Relaxed structures: P4/nmm BiOBr(001) on Fm-3m LiF(100)

1 cell of BiOBr(001) on 2 of LiF(100), with [010] along [001]; the film is strained by +1.0% and +1.0% in the plane and −1.0% along its normal. The learned potential PET-MAD placed the film on the substrate, for up to three pairs of terminations. DFT then relaxed up to 6 Å on each side of the interface, with the rest of the substrate held and the rest of the film rigid, and the same atoms of each slab alone.

The interface (6 Bi, 6 Br, 18 F, 18 Li and 6 O atoms), relaxed in r2SCAN+rVV10:
54
Lattice="2.8046 2.8046 0 -2.8046 2.8046 0 0 0 53.76" pbc="T T F"
F -1.398 1.402 6.603
F -1.398 4.207 6.603
Li -2.803 2.803 6.685
Li 0.001 2.803 6.685
Li -1.398 1.404 8.618
F -2.802 2.804 8.629
F 0.003 2.804 8.629
Li -1.398 4.209 8.618
Li 0 0 10.618
F -1.402 1.402 10.618
F 1.402 1.402 10.618
Li 0 2.805 10.618
F 0 0 12.601
Li -1.402 1.402 12.601
Li 1.402 1.402 12.601
F 0 2.805 12.601
Li 0 0 14.585
F -1.402 1.402 14.585
F 1.402 1.402 14.585
Li 0 2.805 14.585
F 0 0 16.568
Li -1.402 1.402 16.568
Li 1.402 1.402 16.568
F 0 2.805 16.568
F 1.401 1.403 18.561
Li -0.002 2.805 18.555
Li 2.803 2.805 18.553
F 1.401 4.207 18.561
F -0.003 2.805 20.549
F 2.802 2.805 20.545
Li 1.399 1.403 20.552
Li 1.399 4.208 20.552
Li -0.004 2.805 22.51
Li 2.801 2.806 22.479
F 1.398 1.404 22.559
F 1.398 4.207 22.559
Br -0.055 2.806 25.494
Bi 2.744 2.807 27.034
O 1.344 1.404 28.262
O 1.344 4.208 28.262
Bi -0.059 2.807 29.486
Br 2.746 2.806 31.015
Br -0.061 2.81 33.554
Bi 2.742 2.809 35.083
O 1.34 1.407 36.315
O 1.341 4.21 36.316
Bi -0.057 2.812 37.549
Br 2.746 2.806 39.077
Br -0.061 2.81 41.615
Bi 2.739 2.813 43.138
O 1.338 1.409 44.368
O 1.34 4.214 44.368
Bi -0.063 2.814 45.593
Br 2.743 2.81 47.168

The strained slab of P4/nmm BiOBr(001) alone (6 Bi, 6 Br and 6 O atoms), relaxed in r2SCAN+rVV10:
18
Lattice="2.8046 2.8046 0 -2.8046 2.8046 0 0 0 35.84" pbc="T T F"
Br -0.061 2.8 7.07
Bi 2.745 2.809 8.641
O 1.34 1.402 9.866
O 1.34 4.207 9.866
Bi -0.064 2.806 11.096
Br 2.745 2.805 12.617
Br -0.062 2.808 15.156
Bi 2.741 2.808 16.686
O 1.339 1.405 17.918
O 1.34 4.209 17.919
Bi -0.058 2.81 19.151
Br 2.745 2.805 20.679
Br -0.062 2.808 23.218
Bi 2.738 2.812 24.74
O 1.337 1.408 25.97
O 1.339 4.213 25.971
Bi -0.064 2.812 27.195
Br 2.742 2.809 28.77
